Relaxed point defects in PITe2Be4 (I-42m)

Each is one defect in a periodic cell, named by the atoms that it adds and removes. Nearby atoms may have rearranged, and its site needn't be the most stable one. Unless it was free, the lattice is the bulk crystal's, which may come from another functional.

Be in place of one I atom (Be25I5P6Te12, charge +3), relaxed in r2SCAN+rVV10:
48
Lattice="2.772 -8.3161 -5.4781 2.772 8.3161 -5.4781 8.3161 -2.772 5.4781" pbc="T T T"
Te 5.569 -2.78 -8.177
Te 8.334 -0.022 -8.182
Te 5.587 2.713 -8.191
Be 7.401 -1.831 -6.958
Be 3.806 1.73 -7.012
Be 3.989 -4.048 -6.809
I 5.575 -5.615 -5.496
I 11.118 -0.057 -5.483
P 8.365 -2.839 -5.438
Be 7.172 -4.042 -4.178
Be 9.583 -1.634 -4.185
Be 3.993 4.096 -4.212
Be 3.965 -7.219 -4.135
Be 12.771 -3.931 -4.124
Be 3.821 -1.922 -4.075
Be 7.439 1.721 -4.063
Be 3.773 1.749 -4.029
Te 8.346 -5.596 -2.754
Te 5.585 -2.808 -2.794
Te 2.826 -0.074 -2.822
Te 8.331 -0.065 -2.78
Te 5.589 2.707 -2.803
Te 11.137 -2.833 -2.7
Be 6.693 -1.185 -1.363
Be 9.834 1.229 -1.373
Be 9.939 -9.955 -1.327
Be 6.79 -6.765 -1.317
Be 4.416 -4.395 -1.344
Be 9.924 -4.443 -1.335
Be 4.375 1.135 -1.258
Be 1.087 -1.295 -1.243
Be 6.878 4.432 -1.228
P 11.086 -5.655 -0.06
P 5.618 -5.545 -0.055
I 8.336 -2.812 -0.058
I 2.791 -2.787 -0.036
P 0.025 -0.015 -0.007
P 5.562 -0.046 -0.016
P 11.074 0.005 0.008
I 8.351 2.73 -0.009
Be 9.748 -1.257 1.243
Be 9.936 -6.811 1.296
Be 6.757 -4.39 1.305
Be 6.711 1.115 1.323
Be 4.409 -1.16 1.355
Te 8.35 -5.59 2.71
Te 5.584 -2.804 2.711
Te 8.325 -0.051 2.719

Be in place of one I atom (Be25I5P6Te12, charge -1), loosely relaxed in r2SCAN+rVV10:
48
Lattice="2.772 -8.3161 -5.4781 2.772 8.3161 -5.4781 8.3161 -2.772 5.4781" pbc="T T T"
Te 5.567 -2.717 -8.118
Te 5.542 2.701 -8.11
Be 3.901 -3.916 -6.8
Be 7.201 -1.5 -6.707
Be 3.951 1.437 -6.608
I 5.524 -5.549 -5.499
P 8.329 -2.764 -5.46
P 13.848 -2.772 -5.463
I 11.079 -0.013 -5.464
P 2.798 2.753 -5.404
Be 5.541 0.017 -5.062
Be 3.928 -1.344 -4.524
Be 7.136 1.384 -4.531
Be 7.117 -3.9 -4.16
Be 3.922 -7.146 -4.129
Be 12.711 -3.941 -4.114
Be 9.503 -1.634 -4.1
Be 3.948 3.934 -4.074
Te 5.492 -2.666 -2.871
Te 8.308 -5.529 -2.794
Te 2.743 -0.02 -2.76
Te 8.34 0.023 -2.77
Te 5.587 2.694 -2.816
Te 5.553 -8.291 -2.725
Te 11.109 -2.81 -2.677
Te 11.098 2.756 -2.72
Be 6.726 -6.66 -1.365
Be 4.436 -4.35 -1.393
Be 6.699 -1.144 -1.396
Be 4.374 1.149 -1.378
Be 6.676 4.361 -1.372
Be 9.904 -9.917 -1.302
Be 9.896 -4.429 -1.331
Be 1.163 -1.155 -1.311
Be 9.971 1.103 -1.327
P 11.03 -5.583 0.011
P 5.594 -5.499 -0.044
I 2.773 -2.76 -0.001
I 8.304 -2.761 -0.022
P 5.537 -0.007 -0.03
I 8.335 2.759 0.003
Be 6.731 -4.389 1.32
Be 4.375 -1.168 1.31
Be 6.704 1.168 1.288
Be 9.933 -6.753 1.377
Be 9.901 -1.166 1.365
Te 5.547 -2.78 2.733
Te 8.287 0.005 2.74

Be in place of one I atom (Be25I5P6Te12, charge -3), loosely relaxed in r2SCAN+rVV10:
48
Lattice="2.772 -8.3161 -5.4781 2.772 8.3161 -5.4781 8.3161 -2.772 5.4781" pbc="T T T"
P 5.527 -0.004 -10.912
Te 5.577 -2.713 -8.075
Te 8.285 -0.032 -8.147
Te 5.529 2.745 -8.12
Be 3.898 -3.92 -6.835
Be 6.977 -1.391 -6.167
Be 4.174 1.415 -6.085
I 5.524 -5.57 -5.472
Be 5.545 -0.036 -5.454
P 8.364 -2.81 -5.415
I 11.085 -0.023 -5.444
P 2.729 2.806 -5.395
Be 6.912 1.416 -4.815
Be 4.123 -1.408 -4.715
Be 3.92 -7.151 -4.067
Be 7.156 -3.919 -4.114
Be 12.725 -3.908 -4.018
Be 9.48 -1.706 -4.01
Be 3.831 3.943 -4.014
Te 8.318 -5.566 -2.761
Te 5.507 -2.7 -2.85
Te 2.775 -0.042 -2.785
Te 8.28 0.023 -2.8
Te 5.542 2.739 -2.802
Te 11.081 2.764 -2.717
Te 8.29 5.525 -2.726
Te 11.156 -2.743 -2.592
Be 6.683 -6.688 -1.382
Be 4.46 -4.358 -1.44
Be 9.956 -4.431 -1.368
Be 6.679 -1.14 -1.409
Be 4.365 1.16 -1.386
Be 9.878 -9.931 -1.266
Be 1.175 -1.133 -1.305
Be 9.902 1.103 -1.33
Be 6.635 4.346 -1.34
P 5.574 -5.497 -0.06
P 11.043 -5.595 -0.011
I 8.293 -2.781 -0.021
I 2.762 -2.743 0.014
P 5.522 -0.01 -0.025
I 8.315 2.753 0.019
Be 6.709 -4.388 1.319
Be 4.335 -1.137 1.334
Be 6.702 1.155 1.286
Be 9.965 -6.739 1.381
Be 9.922 -1.161 1.394
Te 8.266 -0.026 2.754

Be in place of one I atom (Be25I5P6Te12, charge +2, atomic moments summing to 0.4 μB), loosely relaxed in r2SCAN+rVV10:
48
Lattice="2.772 -8.3161 -5.4781 2.772 8.3161 -5.4781 8.3161 -2.772 5.4781" pbc="T T T"
Te 5.563 -2.786 -8.17
Te 8.326 -0.024 -8.179
Te 5.567 2.701 -8.164
Be 7.376 -1.817 -6.943
Be 3.977 -4.024 -6.786
Be 3.937 1.596 -6.784
I 5.575 -5.607 -5.494
I 11.112 -0.056 -5.472
P 8.357 -2.83 -5.44
Be 3.983 1.551 -4.44
Be 7.167 -4.029 -4.172
Be 9.572 -1.649 -4.159
Be 3.95 4.027 -4.183
Be 3.946 -7.207 -4.122
Be 12.746 -3.936 -4.12
Be 3.834 -1.846 -4.072
Be 7.356 1.712 -4.09
Te 5.586 -2.796 -2.786
Te 8.311 -0.051 -2.799
Te 2.838 -0.037 -2.816
Te 5.557 2.692 -2.805
Te 8.345 -5.586 -2.745
Te 11.144 -2.817 -2.682
Be 4.409 -4.398 -1.358
Be 6.709 -1.184 -1.351
Be 9.851 1.211 -1.405
Be 9.934 -9.949 -1.321
Be 6.776 -6.758 -1.313
Be 9.936 -4.432 -1.328
Be 1.109 -1.248 -1.282
Be 4.387 1.128 -1.275
Be 6.824 4.412 -1.272
P 5.601 -5.541 -0.051
P 11.084 -5.635 -0.028
I 2.777 -2.784 -0.035
I 8.34 -2.794 -0.021
P 0.016 -0.018 -0.002
P 5.566 -0.042 -0.006
P 11.03 0.051 -0.008
I 8.325 2.743 -0.024
Be 9.944 -6.808 1.328
Be 6.746 -4.389 1.306
Be 4.394 -1.168 1.342
Be 9.823 -1.206 1.282
Be 6.721 1.125 1.326
Te 8.347 -5.573 2.707
Te 5.575 -2.796 2.714
Te 8.33 -0.04 2.734

Be in place of one I atom (Be25I5P6Te12, charge -2, atomic moments summing to 0.5 μB), relaxed in r2SCAN+rVV10:
48
Lattice="2.772 -8.3161 -5.4781 2.772 8.3161 -5.4781 8.3161 -2.772 5.4781" pbc="T T T"
P 5.53 -0.005 -10.91
Te 8.328 -0.01 -8.176
Te 5.6 -2.706 -8.067
Te 5.515 2.687 -8.081
Be 3.905 -3.878 -6.797
Be 7.158 -1.306 -6.366
Be 3.939 1.195 -6.173
I 5.518 -5.548 -5.481
P 8.379 -2.787 -5.452
I 5.535 5.558 -5.468
Be 5.595 -0.069 -5.419
I 11.095 -0.012 -5.44
P 2.731 2.761 -5.387
Be 7.128 1.304 -4.65
Be 3.901 -1.241 -4.604
Be 7.132 -3.871 -4.155
Be 3.919 -7.149 -4.074
Be 9.514 -1.686 -4.057
Be 12.739 -3.931 -4.032
Be 3.863 3.908 -4.018
Te 5.478 -2.644 -2.89
Te 8.296 -5.529 -2.791
Te 8.321 0.004 -2.789
Te 5.574 2.694 -2.821
Te 2.717 0.002 -2.749
Te 11.084 2.753 -2.709
Te 8.312 5.521 -2.737
Te 11.122 -2.79 -2.616
Be 6.715 -6.67 -1.386
Be 4.436 -4.363 -1.439
Be 6.668 -1.136 -1.41
Be 4.37 1.167 -1.376
Be 6.665 4.337 -1.363
Be 9.883 -9.928 -1.264
Be 9.892 -4.438 -1.346
Be 1.161 -1.162 -1.286
Be 9.925 1.104 -1.317
P 5.582 -5.507 -0.062
P 11.021 -5.559 0.021
I 8.271 -2.765 -0.016
P 5.524 -0.004 -0.024
I 8.336 2.753 0.012
Be 6.723 -4.396 1.315
Be 4.358 -1.165 1.321
Be 6.696 1.175 1.287
Be 9.963 -6.753 1.412
Be 9.86 -1.126 1.413
Te 8.248 0.019 2.786

Be in place of one P atom (Be25I6P5Te12, charge +1), loosely relaxed in r2SCAN+rVV10:
48
Lattice="2.772 -8.3161 -5.4781 2.772 8.3161 -5.4781 8.3161 -2.772 5.4781" pbc="T T T"
Be 6.445 0.882 -9.171
Be 4.692 -0.883 -9.133
Te 5.602 -2.797 -8.081
Te 8.343 -0.076 -8.127
Te 5.497 2.79 -8.139
Be 3.943 -4.01 -6.751
Be 7.215 -1.659 -6.68
Be 3.911 1.67 -6.708
I 5.402 -5.692 -5.466
P 8.275 2.734 -5.5
P 2.782 2.895 -5.465
P 8.393 -2.813 -5.402
I 5.558 -0.006 -5.44
Be 3.936 -1.639 -4.182
Be 3.997 4.031 -4.157
Be 7.197 -3.918 -4.085
Be 9.551 -1.577 -4.128
Be 7.129 1.6 -4.126
Te 2.772 0.045 -2.845
Te 8.321 -5.572 -2.73
Te 5.53 -2.778 -2.747
Te 8.34 0.027 -2.728
Te 5.542 2.798 -2.716
Te 11.096 -2.738 -2.62
Be 6.683 -6.692 -1.355
Be 4.407 -4.399 -1.358
Be 6.698 -1.144 -1.36
Be 9.923 -4.421 -1.304
Be 4.318 1.209 -1.324
Be 9.893 1.253 -1.299
Be 6.765 4.348 -1.281
I 8.3 -2.771 -0.064
I 2.648 -2.625 -0.055
Be 11.085 -11.072 -0.004
I 8.455 -8.478 -0.043
P 11.082 -5.591 0.001
P 5.515 0.02 -0.048
I 8.425 2.894 0.014
Be 6.683 -4.394 1.224
Be 4.322 -1.166 1.235
Be 9.95 -1.099 1.247
Be 9.9 -6.786 1.263
Be 6.666 1.161 1.291
Te 8.268 -5.564 2.62
Te 5.499 -2.812 2.622
Te 8.337 0.024 2.646
Be 9.198 -3.671 3.679
Be 7.356 -1.844 3.709

Be in place of one P atom (Be25I6P5Te12, charge -3), loosely relaxed in r2SCAN+rVV10:
48
Lattice="2.772 -8.3161 -5.4781 2.772 8.3161 -5.4781 8.3161 -2.772 5.4781" pbc="T T T"
Te 5.555 -2.761 -8.158
Te 8.329 -0.022 -8.171
Te 5.541 2.773 -8.193
Be 3.973 -3.977 -6.788
Be 7.239 -1.67 -6.785
Be 3.892 1.701 -6.801
P 2.781 -2.807 -5.48
I 5.572 -0.008 -5.462
I 11.056 0.023 -5.478
P 8.291 2.748 -5.496
I 5.597 -5.548 -5.433
P 8.396 -2.782 -5.435
Be 7.164 -3.979 -4.201
Be 3.939 -1.612 -4.167
Be 3.963 4.021 -4.162
Be 9.563 -1.576 -4.147
Be 7.145 1.609 -4.141
Be 3.672 -7.47 -4.023
Be 13.014 -3.604 -4.001
Te 5.539 -2.8 -2.756
Te 2.772 0.013 -2.805
Te 8.315 -5.571 -2.732
Te 11.098 -2.76 -2.665
Te 8.318 0.009 -2.726
Te 5.543 2.789 -2.74
Be 0.922 -0.897 -1.455
Be 6.729 -6.772 -1.251
Be 4.316 -4.368 -1.259
Be 9.95 -4.415 -1.34
Be 6.666 -1.16 -1.346
Be 4.325 1.196 -1.317
Be 9.889 1.266 -1.302
Be 6.779 4.363 -1.301
I 2.796 -2.807 -0.024
I 8.275 -2.765 -0.028
P 5.484 -0.016 -0.024
P 11.075 0.087 0.007
I 8.261 2.757 0.01
Be 6.711 1.174 1.233
Be 9.883 -6.75 1.302
Be 6.66 -4.41 1.305
Be 4.314 -1.21 1.285
Be 9.943 -1.092 1.326
Te 8.309 -5.531 2.683
Te 5.532 -2.773 2.683
Te 8.299 0.014 2.699
Be 7.372 -1.859 4.024
Be 8.314 -2.76 5.446

Be in place of one P atom (Be25I6P5Te12, charge +2, atomic moments summing to 0.5 μB), relaxed in r2SCAN+rVV10:
48
Lattice="2.772 -8.3161 -5.4781 2.772 8.3161 -5.4781 8.3161 -2.772 5.4781" pbc="T T T"
Te 5.57 -2.808 -8.187
Te 8.28 -0.003 -8.243
Te 5.532 2.741 -8.247
Be 7.119 -1.55 -6.763
Be 3.986 1.571 -6.772
Be 3.976 -3.923 -6.697
P 8.31 -2.73 -5.476
I 11.165 -0.117 -5.509
P 2.788 2.742 -5.483
P 8.274 2.733 -5.491
I 5.403 5.603 -5.515
I 5.678 -5.413 -5.4
P 2.762 -2.761 -5.432
I 5.503 -0.016 -5.439
Be 4.11 -6.972 -4.191
Be 9.486 -1.576 -4.176
Be 3.944 3.921 -4.178
Be 7.211 -3.845 -4.072
Be 3.961 -1.655 -4.116
Be 7.135 1.591 -4.135
Be 12.261 -4.361 -3.816
Te 11.023 2.697 -2.798
Te 8.252 5.481 -2.795
Te 8.319 -5.533 -2.679
Te 5.538 -2.756 -2.669
Te 11.04 -2.746 -2.704
Te 8.306 -0.013 -2.737
Te 5.53 2.769 -2.735
Te 2.736 0.049 -2.625
Be 6.66 -6.704 -1.361
Be 4.38 -4.432 -1.368
Be 1.017 -1.265 -1.446
Be 6.724 -1.156 -1.283
Be 9.944 1.085 -1.348
Be 4.426 1.209 -1.251
Be 6.635 4.411 -1.34
Be 9.89 -4.361 -1.242
Be 0.837 0.825 -0.871
P 5.545 -0.015 0.048
I 8.29 2.726 0.018
I 8.307 -2.772 0.054
Be 9.918 -6.76 1.305
Be 6.673 -4.419 1.285
Be 4.315 -1.177 1.306
Be 9.935 -1.173 1.315
Be 6.629 1.154 1.403
Te 8.37 -0.039 2.838
Be 7.065 -1.755 4.038

Be in place of one P atom (Be25I6P5Te12, charge -2, atomic moments summing to 0.4 μB), loosely relaxed in r2SCAN+rVV10:
48
Lattice="2.772 -8.3161 -5.4781 2.772 8.3161 -5.4781 8.3161 -2.772 5.4781" pbc="T T T"
Be 5.428 1.077 -9.996
Te 5.454 2.761 -8.266
Te 5.604 -2.773 -8.165
Be 4.016 -3.96 -6.779
Be 7.323 -1.647 -6.85
Be 3.875 1.678 -6.781
I 5.588 -5.548 -5.482
P 2.783 -2.804 -5.488
P 8.387 -2.802 -5.456
I 5.562 0.015 -5.501
Be 7.157 -3.995 -4.222
Be 3.956 -1.604 -4.188
Be 9.535 -1.599 -4.161
Be 7.135 1.604 -4.174
Be 3.957 3.981 -4.174
Be 12.993 -3.655 -3.848
Te 5.541 -8.316 -2.781
Te 5.549 -2.805 -2.776
Te 2.8 -0.012 -2.784
Te 8.307 -0.016 -2.754
Te 8.318 -5.571 -2.747
Te 11.068 -2.762 -2.656
Te 5.558 2.785 -2.745
Be 1.175 -1.257 -1.484
Be 4.341 -4.401 -1.355
Be 6.67 -6.765 -1.349
Be 9.923 -4.422 -1.327
Be 6.689 -1.181 -1.347
Be 4.363 1.185 -1.307
Be 9.877 1.204 -1.316
Be 6.797 4.364 -1.31
Be 10.204 -9.923 -1.209
Be 11.002 5.136 -0.176
I 2.78 -2.833 -0.067
I 8.246 -8.284 -0.046
P 5.515 -5.553 -0.041
I 8.293 -2.781 -0.011
P 5.538 -0.024 -0.013
P 11.052 0.047 0.021
I 8.285 2.728 0.003
Be 9.847 -6.742 1.258
Be 6.654 -4.388 1.316
Be 9.931 -1.147 1.342
Be 6.74 1.168 1.263
Be 4.437 -1.126 1.422
Te 8.28 -5.594 2.641
Te 8.345 0.027 2.732
Te 5.634 -2.75 2.78

Be in place of one Te atom (Be25I6P6Te11, charge +4), loosely relaxed in r2SCAN+rVV10:
48
Lattice="2.772 -8.3161 -5.4781 2.772 8.3161 -5.4781 8.3161 -2.772 5.4781" pbc="T T T"
Te 5.582 -2.803 -8.218
Be 3.973 -3.99 -6.852
Be 7.221 -1.681 -6.854
Be 3.757 1.198 -6.537
Be 3.736 4.195 -6.467
I 5.544 -5.565 -5.478
P 2.853 -2.788 -5.532
P 8.354 -2.789 -5.489
I 5.566 0.01 -5.525
P 8.386 2.668 -5.467
I 5.567 5.367 -5.54
Be 4.324 -7.435 -4.521
Be 7.22 -3.958 -4.157
Be 12.761 -4.016 -4.175
Be 9.495 -1.636 -4.155
Be 3.933 -1.647 -4.142
Be 7.154 1.582 -4.135
Be 3.934 3.822 -3.985
Te 8.374 -5.559 -2.781
Te 5.56 -2.82 -2.79
Te 11.156 -2.786 -2.814
Te 8.307 -0.062 -2.774
Te 2.826 -0.017 -2.762
Te 5.566 -8.315 -2.723
Te 5.59 2.72 -2.714
Be 1.139 -1.054 -1.457
Be 6.788 -6.692 -1.386
Be 9.984 -4.419 -1.391
Be 6.715 -1.202 -1.339
Be 9.736 1.124 -1.317
Be 4.397 1.16 -1.303
Be 6.721 4.367 -1.336
Be 4.747 -4.165 -1.075
I 8.391 -8.357 -0.02
I 8.358 -2.814 -0.022
P 5.581 -0.016 -0.029
P 11.068 -0.047 0
I 8.368 2.751 -0.03
Be 9.671 -6.548 0.891
Be 6.643 -4.277 1.214
Be 6.754 1.158 1.281
Be 9.84 -1.278 1.377
Be 4.635 -0.961 1.533
Te 8.369 -5.62 2.706
Te 8.335 -0.01 2.706
Te 5.578 -2.796 2.75
Be 7.228 -1.623 4.107
P 8.328 -2.815 5.449

Be in place of one Te atom (Be25I6P6Te11, charge -2), loosely relaxed in r2SCAN+rVV10:
48
Lattice="2.772 -8.3161 -5.4781 2.772 8.3161 -5.4781 8.3161 -2.772 5.4781" pbc="T T T"
Te 5.561 -2.75 -8.284
Te 8.04 0.188 -8.264
Be 5.79 2.463 -7.86
Be 4.099 1.634 -6.895
Be 4.067 -3.95 -6.811
Be 7.115 -1.541 -6.8
I 5.712 -5.487 -5.555
P 13.658 -2.759 -5.552
P 8.297 -2.741 -5.49
I 10.99 -0.023 -5.474
P 2.801 2.753 -5.534
I 5.518 -0.036 -5.412
P 2.943 -2.928 -5.347
Be 7.174 -3.925 -4.156
Be 12.591 -3.933 -4.162
Be 9.501 -1.614 -4.165
Be 7.158 1.63 -4.196
Be 3.946 3.959 -4.236
Be 3.143 -6.899 -4.122
Be 4.029 -1.6 -4.114
Be 3.106 -4.56 -3.898
Te 5.545 2.791 -2.794
Te 8.302 -5.574 -2.674
Te 5.616 -2.73 -2.689
Te 2.758 0.004 -2.728
Te 8.326 0.025 -2.743
Te 11.047 -2.844 -2.648
Be 4.229 -4.369 -1.549
Be 9.735 -9.863 -1.351
Be 1.032 -1.128 -1.357
Be 4.397 1.205 -1.353
Be 9.992 1.181 -1.38
Be 6.666 4.421 -1.356
Be 6.606 -6.723 -1.316
Be 6.734 -1.119 -1.289
Be 9.996 -4.576 -1.209
P 5.451 -5.475 -0.074
I 2.691 -2.695 -0.073
I 8.328 -2.766 0.041
P 5.513 0.027 0.012
I 8.234 2.77 -0.014
Be 6.621 -4.409 1.344
Be 4.181 -1.061 1.278
Be 9.947 -1.145 1.303
Be 6.697 1.185 1.341
Te 8.3 -5.541 2.699
Te 5.416 -2.692 2.657
Te 8.317 0.008 2.748

Be in place of one Te atom (Be25I6P6Te11, charge -4), loosely relaxed in r2SCAN+rVV10:
48
Lattice="2.772 -8.3161 -5.4781 2.772 8.3161 -5.4781 8.3161 -2.772 5.4781" pbc="T T T"
Be 5.23 2.675 -8.319
Te 5.511 -2.777 -8.205
Te 8.212 0.036 -8.21
Be 3.971 3.62 -7.281
Be 4.143 1.621 -6.888
Be 7.121 -1.606 -6.754
Be 3.915 -3.92 -6.744
I 5.538 -5.511 -5.477
I 10.945 -0.023 -5.504
P 8.156 2.728 -5.516
P 2.968 2.761 -5.49
P 8.279 -2.793 -5.444
P 13.766 -2.658 -5.4
I 5.555 -0.09 -5.446
Be 7.061 -3.909 -4.118
Be 12.602 -3.911 -4.139
Be 3.928 -1.622 -4.119
Be 9.406 -1.601 -4.095
Be 7.17 1.504 -4.106
Be 3.995 3.944 -4.135
Be 3.591 -7 -3.814
Te 8.235 -5.562 -2.692
Te 5.415 -2.852 -2.672
Te 11.035 -2.805 -2.664
Te 8.329 0.008 -2.659
Te 2.744 0.073 -2.734
Te 5.592 2.789 -2.703
Te 8.252 5.577 -2.743
Be 3.87 -5.021 -1.573
Be 6.62 -1.134 -1.409
Be 9.818 -9.859 -1.27
Be 6.619 -6.773 -1.269
Be 9.886 -4.418 -1.279
Be 1.047 -1.024 -1.289
Be 4.35 1.24 -1.307
Be 6.729 4.359 -1.228
I 8.263 -2.757 -0.005
P 5.505 0.038 0.009
I 8.279 2.802 0.011
P 11.045 -5.566 0.07
I 2.688 -2.567 0.077
Be 6.577 -4.418 1.291
Be 4.271 -1.097 1.335
Be 10.008 -1.021 1.272
Be 6.694 1.241 1.305
Be 10.158 -6.7 1.693
Te 8.29 0.031 2.735
Te 8.269 -5.404 2.758

Be in place of one Te atom (Be25I6P6Te11, charge +3, atomic moments summing to 0.4 μB), relaxed in r2SCAN+rVV10:
48
Lattice="2.772 -8.3161 -5.4781 2.772 8.3161 -5.4781 8.3161 -2.772 5.4781" pbc="T T T"
Te 5.572 -2.797 -8.219
Te 8.334 -0.001 -8.197
Be 3.963 -3.979 -6.848
Be 7.178 -1.649 -6.819
Be 3.925 3.758 -6.758
Be 3.907 1.478 -6.711
I 5.512 5.336 -5.585
I 5.545 -5.565 -5.476
P 2.846 -2.79 -5.513
P 8.339 -2.779 -5.482
I 5.56 0.038 -5.52
P 8.363 2.68 -5.469
Be 4.305 -7.419 -4.499
Be 3.951 -1.609 -4.167
Be 12.746 -3.977 -4.149
Be 7.217 -3.949 -4.14
Be 9.491 -1.641 -4.133
Be 7.14 1.574 -4.137
Be 3.92 3.861 -4.056
Te 8.378 -5.551 -2.763
Te 5.553 -2.809 -2.785
Te 11.155 -2.754 -2.773
Te 2.81 -0.024 -2.751
Te 8.316 -0.042 -2.753
Te 5.563 2.74 -2.725
Te 11.139 2.698 -2.749
Te 8.345 5.518 -2.729
Be 6.781 -6.688 -1.372
Be 9.996 -4.397 -1.373
Be 1.167 -1.118 -1.41
Be 6.723 -1.198 -1.333
Be 9.785 1.148 -1.28
Be 4.395 1.156 -1.318
Be 6.706 4.372 -1.333
Be 4.678 -4.17 -1.086
I 8.386 -8.357 0.008
I 8.342 -2.826 -0.01
P 0.015 -0.043 -0.025
P 5.577 -0.012 -0.026
P 11.023 -0.05 0.042
I 8.365 2.766 -0.004
Be 9.696 -6.562 0.976
Be 6.665 -4.33 1.252
Be 6.749 1.157 1.294
Be 9.838 -1.29 1.364
Be 4.61 -0.988 1.511
Te 8.33 -0.016 2.715
Be 7.215 -1.619 4.122

Be in place of one Te atom (Be25I6P6Te11, charge +1, atomic moments summing to 0.5 μB), loosely relaxed in r2SCAN+rVV10:
48
Lattice="2.772 -8.3161 -5.4781 2.772 8.3161 -5.4781 8.3161 -2.772 5.4781" pbc="T T T"
Te 5.555 -2.793 -8.2
Te 8.309 0.04 -8.141
Be 4.492 3.441 -7.279
Be 3.899 1.395 -6.867
Be 3.947 -3.974 -6.803
Be 7.145 -1.624 -6.784
P 2.943 2.837 -5.588
I 5.535 -5.58 -5.455
P 8.308 -2.79 -5.464
P 13.845 -2.76 -5.476
I 5.543 0.012 -5.532
P 8.197 2.817 -5.536
P 2.797 -2.888 -5.409
I 11.141 -0.022 -5.421
Be 4.199 -7.343 -4.378
Be 12.72 -3.977 -4.151
Be 3.96 -1.649 -4.159
Be 9.497 -1.633 -4.153
Be 7.162 1.609 -4.154
Be 7.168 -3.934 -4.092
Be 4.019 3.988 -4.133
Te 11.059 -2.885 -2.755
Te 2.815 0.001 -2.769
Te 8.323 -0.024 -2.751
Te 8.332 -5.577 -2.728
Te 5.483 -2.836 -2.72
Te 5.572 2.774 -2.732
Be 4.06 -4.357 -1.351
Be 9.924 1.168 -1.356
Be 9.968 -9.887 -1.346
Be 6.685 -6.635 -1.304
Be 9.935 -4.497 -1.27
Be 6.684 -1.201 -1.337
Be 1.203 -1.127 -1.313
Be 4.424 1.146 -1.343
Be 6.718 4.39 -1.319
I 8.356 -2.798 -0.009
P 5.574 0.002 0.002
I 8.359 2.758 -0.021
I 2.803 -2.606 0.101
Be 6.633 -4.341 1.233
Be 10.042 -1.161 1.264
Be 6.748 1.163 1.312
Be 4.421 -1.1 1.381
Be 10.035 -6.864 1.458
Te 8.382 -5.564 2.745
Te 8.386 -0.015 2.674
Te 5.58 -2.763 2.763

Be in place of one Te atom (Be25I6P6Te11, charge -1, atomic moments summing to 0.5 μB), relaxed in r2SCAN+rVV10:
48
Lattice="2.772 -8.3161 -5.4781 2.772 8.3161 -5.4781 8.3161 -2.772 5.4781" pbc="T T T"
Be 5.861 1.073 -9.197
Te 5.554 -2.817 -8.282
Te 8.115 0.096 -8.256
Be 5.537 2.757 -7.913
Be 4.149 1.419 -6.964
Be 4.044 -3.973 -6.769
Be 7.159 -1.631 -6.836
P 2.904 2.678 -5.612
I 5.582 -5.505 -5.464
P 8.32 -2.796 -5.504
P 13.698 -2.775 -5.469
I 5.576 -0.04 -5.465
I 11.021 -0.024 -5.504
P 2.901 -2.785 -5.433
Be 7.144 -3.966 -4.196
Be 12.579 -4.043 -4.209
Be 9.516 -1.611 -4.229
Be 4.029 -1.535 -4.157
Be 7.171 1.65 -4.203
Be 3.954 3.891 -4.226
Be 2.441 -3.838 -3.663
Te 8.352 0.017 -2.786
Te 5.549 2.765 -2.773
Te 8.303 -5.571 -2.712
Te 11.034 -2.882 -2.742
Te 5.595 -2.717 -2.737
Te 2.774 0.032 -2.716
Be 4.156 -4.215 -1.477
Be 6.609 -6.714 -1.351
Be 10.06 1.102 -1.421
Be 6.703 4.387 -1.374
Be 9.805 -9.886 -1.316
Be 9.922 -4.466 -1.25
Be 1.115 -1.119 -1.28
Be 6.72 -1.099 -1.333
Be 4.363 1.233 -1.291
P 5.437 -5.464 -0.114
I 8.309 2.704 -0.067
I 8.337 -2.771 -0.005
I 2.74 -2.675 0.011
P 5.534 0.031 0.011
Be 6.701 -4.399 1.243
Be 4.279 -1.093 1.306
Be 9.996 -1.14 1.283
Be 6.724 1.165 1.345
Te 8.457 -5.585 2.691
Te 5.513 -2.756 2.677
Te 8.346 -0.006 2.748

Be in place of one Te atom (Be25I6P6Te11, charge -3, atomic moments summing to 0.5 μB), loosely relaxed in r2SCAN+rVV10:
48
Lattice="2.772 -8.3161 -5.4781 2.772 8.3161 -5.4781 8.3161 -2.772 5.4781" pbc="T T T"
P 5.49 0.185 -10.806
Be 5.153 2.729 -8.279
Te 5.513 -2.757 -8.207
Te 8.243 0.026 -8.195
Be 3.917 -3.913 -6.751
Be 4.173 1.626 -6.772
Be 7.118 -1.606 -6.747
I 5.537 -5.51 -5.481
I 10.998 -0.006 -5.469
P 8.191 2.672 -5.535
P 2.941 2.755 -5.459
P 8.291 -2.783 -5.446
I 5.544 -0.096 -5.422
Be 7.069 -3.905 -4.131
Be 12.617 -3.877 -4.12
Be 3.911 -1.642 -4.1
Be 9.405 -1.607 -4.078
Be 7.162 1.486 -4.111
Be 4 3.979 -4.137
Be 3.708 -6.89 -3.75
Te 8.263 -5.546 -2.712
Te 5.409 -2.887 -2.678
Te 8.311 -0.006 -2.659
Te 2.74 0.068 -2.727
Te 5.596 2.797 -2.717
Te 8.246 5.587 -2.743
Te 11.058 -2.767 -2.642
Be 11.912 0.816 -1.887
Be 4.099 -5.277 -1.753
Be 6.607 -1.154 -1.403
Be 9.85 -9.854 -1.258
Be 6.696 -6.79 -1.274
Be 9.893 -4.396 -1.284
Be 4.358 1.235 -1.323
Be 1.075 -1 -1.22
Be 6.734 4.358 -1.227
I 8.257 -2.755 -0.011
I 2.675 -2.634 0.018
P 5.502 0.035 -0.002
I 8.293 2.821 0.019
P 11.037 -5.559 0.059
Be 6.554 -4.381 1.252
Be 4.274 -1.116 1.303
Be 9.957 -1.061 1.285
Be 6.702 1.235 1.296
Be 10.058 -6.658 1.63
Te 8.293 0.034 2.74
Te 8.23 -5.36 2.765
